Relaxed structures from a DFT study of an adlayer of OH on Si-terminated CoSi2(111)

They can include metastable forms and reference structures, such as a clean host or a free molecule. Learned potentials proposed many of the starting structures, and made any amorphous part.

A slab (Co36H21O21Si72), relaxed in rev-vdW-DF2 with the first 54 atoms held:
150
Lattice="11.3475 0 0 -5.6737 9.8272 0 0 0 27.5" pbc="T T F"
Si 0 2.184 6
Si 3.783 2.184 6
Si 7.565 2.184 6
Si -1.891 5.46 6
Si 1.891 5.46 6
Si 5.674 5.46 6
Si -3.782 8.735 6
Si 0 8.735 6
Si 3.783 8.735 6
Co 1.891 1.092 6.772
Co 5.674 1.092 6.772
Co 9.456 1.092 6.772
Co 0 4.368 6.772
Co 3.783 4.368 6.772
Co 7.565 4.368 6.772
Co -1.891 7.643 6.772
Co 1.891 7.643 6.772
Co 5.674 7.643 6.772
Si 0 0 7.544
Si 3.783 0 7.544
Si 7.565 0 7.544
Si -1.891 3.276 7.544
Si 1.891 3.276 7.544
Si 5.674 3.276 7.544
Si -3.783 6.552 7.544
Si 0 6.552 7.544
Si 3.783 6.552 7.544
Si 1.891 1.092 9.088
Si 5.674 1.092 9.088
Si 9.456 1.092 9.088
Si 0 4.368 9.088
Si 3.783 4.368 9.088
Si 7.565 4.368 9.088
Si -1.891 7.643 9.088
Si 1.891 7.643 9.088
Si 5.674 7.643 9.088
Co 0 0 9.861
Co 3.783 0 9.861
Co 7.565 0 9.861
Co -1.891 3.276 9.861
Co 1.891 3.276 9.861
Co 5.674 3.276 9.861
Co -3.783 6.552 9.861
Co 0 6.552 9.861
Co 3.783 6.552 9.861
Si 0 2.184 10.633
Si 3.783 2.184 10.633
Si 7.565 2.184 10.633
Si -1.891 5.46 10.633
Si 1.891 5.46 10.633
Si 5.674 5.46 10.633
Si -3.782 8.735 10.633
Si 0 8.735 10.633
Si 3.783 8.735 10.633
Si 5.736 3.213 12.188
Si -1.821 3.288 12.179
Si 1.917 3.289 12.177
Si -3.766 6.531 12.192
Si 3.778 6.506 12.17
Si -0.008 6.567 12.181
Si -1.885 9.823 12.195
Si 1.892 9.795 12.164
Si 5.67 9.816 12.173
Co 7.696 2.119 12.949
Co 5.67 5.397 12.93
Co -3.804 8.737 12.919
Co 3.751 8.684 12.925
Co 0.061 2.185 12.967
Co 3.791 2.184 12.978
Co -1.875 5.466 12.975
Co 1.856 5.471 12.956
Co -0.004 8.749 12.971
Si 5.71 1.119 13.703
Si 7.581 4.331 13.682
Si 3.738 4.373 13.726
Si 5.661 7.599 13.658
Si -1.904 7.663 13.739
Si 9.608 1.009 13.755
Si 1.918 1.064 13.784
Si -0.001 4.365 13.805
Si 1.851 7.641 13.783
Si 7.979 1.991 15.218
Si 5.627 5.406 15.199
Si 1.758 5.59 15.24
Si -3.903 8.665 15.194
Si 3.701 8.659 15.192
Si 0.121 2.205 15.291
Si 3.681 2.272 15.313
Si -1.835 5.435 15.285
Si 0.121 8.858 15.301
Co 5.842 1.427 15.923
Co 7.522 4.141 15.923
Co 5.618 7.576 15.909
Co 3.616 4.43 15.987
Co -1.996 7.773 15.991
Co 9.797 0.933 16.14
Co 1.877 0.832 16.184
Co 0.028 4.528 16.171
Co 1.915 7.681 16.208
Si 7.522 6.383 16.523
Si 3.971 0.197 16.582
Si 5.504 3.482 16.718
O 6.773 0.966 17.736
Si -1.474 2.563 17.687
O 8.483 3.56 17.726
O 4.882 7.281 17.727
O -1.211 7.466 17.803
Si 1.904 9.221 17.77
O -0.033 3.424 17.853
O 3.309 5.053 17.934
Si 3.246 6.789 17.898
Si -0.463 5.957 17.958
O 3.497 9.778 17.951
H 7.271 1.722 18.122
O 7.237 6.174 18.207
H 5.576 6.787 18.24
Si 1.591 0.237 18.391
O 4.501 0.299 18.36
H 5.44 0.696 18.393
H 8.67 4.321 18.362
H 4.133 4.712 18.391
O 5.525 3.739 18.464
H -1.82 7.805 18.511
H 9.22 0.627 18.699
H 0.537 3.503 18.688
H 6.274 4.336 18.693
H -3.785 6.981 18.695
H 5.191 9.339 18.835
H 3.837 0.774 18.966
O 0.817 6.305 18.983
O -3.338 8.582 19.009
H 2.193 4.346 19.106
O -1.573 5.33 19.117
H 0.792 7.27 19.22
O 0.171 0.094 19.283
O 9.695 2.041 19.312
O 1.429 8.937 19.38
O 2.453 1.245 19.501
H -0.864 1.524 19.619
O 3.304 7.027 19.602
O 1.666 3.788 19.74
H -1.133 4.848 19.839
H 2.171 8.464 19.83
H 4.654 3.137 19.978
H -3.452 8.606 19.979
H 2.664 6.447 20.053
Si 2.501 2.567 20.469
O 4.061 2.942 20.74
O 1.695 2.345 21.867
H 1.939 1.597 22.43

A slab (Co36H21O21Si72), relaxed in rev-vdW-DF2 with the first 54 atoms held:
150
Lattice="11.3475 0 0 -5.6737 9.8272 0 0 0 27.5" pbc="T T F"
Si 0 2.184 6
Si 3.783 2.184 6
Si 7.565 2.184 6
Si -1.891 5.46 6
Si 1.891 5.46 6
Si 5.674 5.46 6
Si -3.782 8.735 6
Si 0 8.735 6
Si 3.783 8.735 6
Co 1.891 1.092 6.772
Co 5.674 1.092 6.772
Co 9.456 1.092 6.772
Co 0 4.368 6.772
Co 3.783 4.368 6.772
Co 7.565 4.368 6.772
Co -1.891 7.643 6.772
Co 1.891 7.643 6.772
Co 5.674 7.643 6.772
Si 0 0 7.544
Si 3.783 0 7.544
Si 7.565 0 7.544
Si -1.891 3.276 7.544
Si 1.891 3.276 7.544
Si 5.674 3.276 7.544
Si -3.783 6.552 7.544
Si 0 6.552 7.544
Si 3.783 6.552 7.544
Si 1.891 1.092 9.088
Si 5.674 1.092 9.088
Si 9.456 1.092 9.088
Si 0 4.368 9.088
Si 3.783 4.368 9.088
Si 7.565 4.368 9.088
Si -1.891 7.643 9.088
Si 1.891 7.643 9.088
Si 5.674 7.643 9.088
Co 0 0 9.861
Co 3.783 0 9.861
Co 7.565 0 9.861
Co -1.891 3.276 9.861
Co 1.891 3.276 9.861
Co 5.674 3.276 9.861
Co -3.783 6.552 9.861
Co 0 6.552 9.861
Co 3.783 6.552 9.861
Si 0 2.184 10.633
Si 3.783 2.184 10.633
Si 7.565 2.184 10.633
Si -1.891 5.46 10.633
Si 1.891 5.46 10.633
Si 5.674 5.46 10.633
Si -3.782 8.735 10.633
Si 0 8.735 10.633
Si 3.783 8.735 10.633
Si 11.3 0.036 12.16
Si -1.865 3.26 12.172
Si 1.907 3.309 12.164
Si 5.723 3.303 12.179
Si -3.707 6.476 12.176
Si 0.05 6.553 12.168
Si 3.843 6.574 12.183
Si -1.942 9.748 12.163
Si 1.905 9.799 12.171
Co 3.789 2.167 12.865
Co 1.968 5.515 12.947
Co 0.025 2.224 13.033
Co 7.596 2.171 12.979
Co -1.795 5.419 12.961
Co 5.734 5.5 12.99
Co -3.937 8.639 12.97
Co -0.043 8.716 12.979
Co 3.797 8.741 13.015
Si 1.922 1.062 13.54
Si 5.659 1.101 13.535
Si 9.483 1.095 13.742
Si 3.823 4.335 13.663
Si -1.947 7.596 13.721
Si 0.131 4.444 13.769
Si 7.62 4.361 13.767
Si 1.883 7.692 13.764
Si 5.506 7.573 14.004
Si 3.721 2.05 15.136
Si 2.059 5.589 15.245
Si -3.884 8.587 15.22
Si 7.732 2.096 15.318
Si -0.074 2.537 15.296
Si -1.628 5.34 15.278
Si 5.614 5.316 15.309
Si -0.109 8.462 15.302
Si 3.681 8.77 15.372
Co 1.7 0.935 15.711
Co 5.691 0.898 15.703
Co 3.774 4.186 15.918
Co 7.646 4.475 16.025
Co -2.174 7.492 15.984
Co 1.853 7.649 16.049
Co 9.63 1.198 16.073
Co 0.38 4.517 16.273
Si 5.768 3.051 16.464
Si -1.983 9.809 16.491
Co 5.034 7.237 16.568
Si 7.17 6.575 16.85
O 0.17 0.591 17.017
H 0.57 1.239 17.747
O 3.194 3.687 17.732
O 8.429 3.889 17.822
Si -0.201 5.983 17.843
O -1.387 7.211 17.79
Si 5.357 8.998 17.841
Si 8.997 2.269 18.007
Si 1.528 3.554 17.996
O 5.562 2.84 18.142
O 3.491 0.208 18.179
H 3.876 3.105 18.167
H -2.189 6.935 18.335
H -2.455 4.55 18.391
O 1.039 7.083 18.421
H 2.336 1.442 18.494
O -3.729 6.545 18.543
O 1.477 1.95 18.585
H 5.581 3.746 18.637
H 4.351 0.068 18.688
H 6.905 2.177 18.725
Si 4.739 6.436 18.697
H 2.325 6.491 18.654
H -3.804 9.35 18.724
O 4.209 9.793 18.762
O 7.717 1.607 18.868
H -4.035 7.429 18.922
H 6.626 0.419 19.036
O -4.662 8.917 18.959
O -1.149 2.633 19.149
O 3.127 6 19.107
O -0.947 5.331 19.239
O 0.222 9.576 19.227
O 5.521 5.046 19.284
H 3.494 9.33 19.266
H 6.474 5.285 19.369
H -0.729 4.396 19.46
H 2.675 5.145 19.515
H -0.852 1.816 19.593
O 1.557 4.226 19.63
Si 0.819 8.148 19.73
O 4.87 7.388 20.094
H 5.62 8.002 20.198
H 1.603 3.519 20.297
O 2.314 8.529 20.29
H -0.55 6.583 20.514
H 2.975 7.862 20.57
O -0.147 7.434 20.814

A slab (Co36H21O21Si72), relaxed in rev-vdW-DF2 with the first 54 atoms held:
150
Lattice="11.3475 0 0 -5.6737 9.8272 0 0 0 27.5" pbc="T T F"
Si 0 2.184 6
Si 3.783 2.184 6
Si 7.565 2.184 6
Si -1.891 5.46 6
Si 1.891 5.46 6
Si 5.674 5.46 6
Si -3.782 8.735 6
Si 0 8.735 6
Si 3.783 8.735 6
Co 1.891 1.092 6.772
Co 5.674 1.092 6.772
Co 9.456 1.092 6.772
Co 0 4.368 6.772
Co 3.783 4.368 6.772
Co 7.565 4.368 6.772
Co -1.891 7.643 6.772
Co 1.891 7.643 6.772
Co 5.674 7.643 6.772
Si 0 0 7.544
Si 3.783 0 7.544
Si 7.565 0 7.544
Si -1.891 3.276 7.544
Si 1.891 3.276 7.544
Si 5.674 3.276 7.544
Si -3.783 6.552 7.544
Si 0 6.552 7.544
Si 3.783 6.552 7.544
Si 1.891 1.092 9.088
Si 5.674 1.092 9.088
Si 9.456 1.092 9.088
Si 0 4.368 9.088
Si 3.783 4.368 9.088
Si 7.565 4.368 9.088
Si -1.891 7.643 9.088
Si 1.891 7.643 9.088
Si 5.674 7.643 9.088
Co 0 0 9.861
Co 3.783 0 9.861
Co 7.565 0 9.861
Co -1.891 3.276 9.861
Co 1.891 3.276 9.861
Co 5.674 3.276 9.861
Co -3.783 6.552 9.861
Co 0 6.552 9.861
Co 3.783 6.552 9.861
Si 0 2.184 10.633
Si 3.783 2.184 10.633
Si 7.565 2.184 10.633
Si -1.891 5.46 10.633
Si 1.891 5.46 10.633
Si 5.674 5.46 10.633
Si -3.782 8.735 10.633
Si 0 8.735 10.633
Si 3.783 8.735 10.633
Si -1.844 3.268 12.172
Si 1.89 3.264 12.18
Si 5.682 3.263 12.195
Si -3.775 6.539 12.196
Si 0.046 6.544 12.172
Si 3.781 6.539 12.18
Si -1.884 9.815 12.195
Si 1.938 9.819 12.172
Si 5.672 9.815 12.18
Co 0.017 2.159 12.943
Co 7.623 2.171 12.931
Co -1.834 5.447 12.931
Co 1.908 5.434 12.943
Co 0.057 8.723 12.93
Co 3.8 8.709 12.943
Co 3.751 2.181 12.972
Co 5.642 5.456 12.972
Co -3.814 8.732 12.972
Si 5.686 1.104 13.652
Si 7.578 4.379 13.653
Si -1.879 7.655 13.653
Si 1.862 1.075 13.813
Si 9.499 1.061 13.778
Si 0.042 4.338 13.779
Si 3.753 4.351 13.815
Si 1.933 7.613 13.778
Si 5.645 7.626 13.814
Si 7.745 2.195 15.218
Si -1.715 5.47 15.219
Si 0.178 8.749 15.218
Si -0.015 2.187 15.257
Si 3.667 2.179 15.295
Si 1.875 5.463 15.257
Si 5.557 5.454 15.296
Si -3.896 8.73 15.294
Si 3.766 8.737 15.257
Co 5.706 1.184 15.851
Co 7.594 4.456 15.853
Co -1.858 7.733 15.853
Co 9.532 1.122 16.123
Co 0.074 4.4 16.124
Co 1.964 7.675 16.123
Co 1.753 0.948 16.19
Co 3.641 4.223 16.193
Co 5.536 7.5 16.191
Si 3.839 0.035 16.51
Si 5.726 3.312 16.513
Si -3.726 6.585 16.51
O 6.596 0.832 17.635
O 8.484 4.103 17.637
O -0.972 7.381 17.64
Si 9.489 2.723 17.727
Si 0.032 5.999 17.73
Si 1.924 9.276 17.727
O 9.175 0.018 17.835
O -0.282 3.296 17.836
O 1.609 6.572 17.836
O 2.116 1.856 18.101
O 4.003 5.138 18.1
O 5.897 8.412 18.095
O 4.172 0.059 18.228
Si 0.953 0.224 18.237
H 6.777 1.605 18.226
O 6.06 3.333 18.231
Si 2.841 3.498 18.24
H -2.682 4.879 18.224
O -3.394 6.608 18.227
Si 4.732 6.776 18.237
H -0.789 8.156 18.226
H 5.074 0.434 18.385
H 6.962 3.707 18.388
H -2.494 6.985 18.386
H 2.921 1.382 18.46
H 4.805 4.663 18.463
H 6.7 7.937 18.46
H 9.66 0.214 18.676
H 0.203 3.492 18.677
H 2.093 6.771 18.676
O 8.954 2.411 19.291
H 4.804 2.948 19.334
O -0.5 5.689 19.295
H 6.695 6.223 19.331
O 1.388 8.967 19.291
H -2.76 9.496 19.334
O -0.196 0.86 19.354
O 1.691 4.134 19.356
O 3.585 7.417 19.353
O 3.835 2.891 19.473
O 5.727 6.168 19.47
O -3.728 9.435 19.468
H 9.57 1.839 19.782
H 0.115 5.116 19.785
H 2 8.396 19.786
H 0.149 0.568 20.221
H 2.035 3.839 20.223
H 3.93 7.127 20.22
